Relaxed surfaces of AsSi3Hf4Te4 (P-42m)

Miller indices refer to the conventional cell with roughly a = 5.2 Å, c = 10.3 Å. A slab's termination, or an adsorbate's site, needn't be the most stable one. Unless it was free, the lattice is the bulk crystal's, which may come from another functional.

A (001) slab (2 As, 8 Hf, 6 Si and 8 Te atoms), relaxed in r2SCAN:
24
Lattice="5.2079 0 0 0 5.2079 0 0 0 32.2776" pbc="T T F"
Te 1.295 1.295 7.501
Te 3.913 3.913 7.501
Hf 3.887 1.321 8.892
Hf 1.321 3.887 8.892
As 0 0 10.963
Si 2.604 0 10.962
Si 0 2.604 10.962
Si 2.604 2.604 10.962
Hf 1.321 1.321 13.033
Hf 3.887 3.887 13.033
Te 3.913 1.295 14.419
Te 1.295 3.913 14.419
Te 1.295 1.295 17.858
Te 3.913 3.913 17.858
Hf 3.887 1.321 19.245
Hf 1.321 3.887 19.245
As 0 0 21.315
Si 2.604 0 21.316
Si 0 2.604 21.316
Si 2.604 2.604 21.315
Hf 1.321 1.321 23.386
Hf 3.887 3.887 23.386
Te 3.913 1.295 24.777
Te 1.295 3.913 24.777
